Relaxed crystal structures

Ba3Fe2TiO9 (P63mc), relaxed in HSE06:
{"group": "P6_3mc", "cell": {"a": 5.68, "c": 13.872}, "sites": [["Ba", "2a", 0, 0, 0], ["Ba", "2b", "1/3", "2/3", 0.1514], ["Ba", "2b", "1/3", "2/3", 0.8317], ["Fe", "2a", 0, 0, 0.2467], ["Fe", "2b", "1/3", "2/3", 0.5901], ["Ti", "2b", "1/3", "2/3", 0.3967], ["O", "6c", 0.1678, 0.8322, 0.3318], ["O", "6c", 0.1734, 0.8266, 0.6653], ["O", "6c", 0.4786, 0.5214, 0.5047]]}

Ba2FeTaO6 (Fm-3m), relaxed in HSE06:
{"group": "Fm-3m", "cell": {"a": 8.095}, "sites": [["Ba", "8c", 0.25, 0.25, 0.25], ["Fe", "4a", 0, 0, 0], ["Ta", "4b", 0.5, 0.5, 0.5], ["O", "24e", 0.2537, 0, 0]]}

AcFeO3 (R-3c), relaxed in HSE06:
{"group": "R-3c", "cell": {"a": 5.64, "c": 13.674}, "sites": [["Ac", "6a", 0, 0, 0.25], ["Fe", "6b", 0, 0, 0], ["O", "18e", 0.546, 0, 0.25]]}

Ac2FeAlO6 (Fm-3m), relaxed in HSE06:
{"group": "Fm-3m", "cell": {"a": 7.816}, "sites": [["Ac", "8c", 0.25, 0.25, 0.25], ["Fe", "4a", 0, 0, 0], ["Al", "4b", 0.5, 0.5, 0.5], ["O", "24e", 0.2561, 0, 0]]}

MgFeO2 (I41/amd), relaxed in r2SCAN:
{"group": "I4_1/amd", "origin": 1, "cell": {"a": 4.22, "c": 8.629}, "sites": [["Fe", "4a", 0, 0, 0], ["Mg", "4b", 0, 0, 0.5], ["O", "8e", 0, 0, 0.2584]]}

Ac2FeGaO6 (C2/m), relaxed in HSE06:
{"group": "C2/m", "cell": {"a": 9.699, "b": 5.589, "c": 5.631, "beta": 125.46}, "sites": [["Fe", "2a", 0, 0, 0], ["Ga", "2d", 0, 0.5, 0.5], ["Ac", "4i", 0.2498, 0, 0.7475], ["O", "4i", 0.2516, 0, 0.2006], ["O", "8j", 0.0269, 0.2514, 0.2786]]}

Ac3FeAl2O9 (P-3m1), relaxed in HSE06:
{"group": "P-3m1", "cell": {"a": 5.498, "c": 6.738}, "sites": [["Ac", "1a", 0, 0, 0], ["Ac", "2d", "1/3", "2/3", 0.6672], ["Fe", "1b", 0, 0, 0.5], ["Al", "2d", "1/3", "2/3", 0.1623], ["O", "3e", 0.5, 0, 0], ["O", "6i", 0.1709, 0.8291, 0.3274]]}
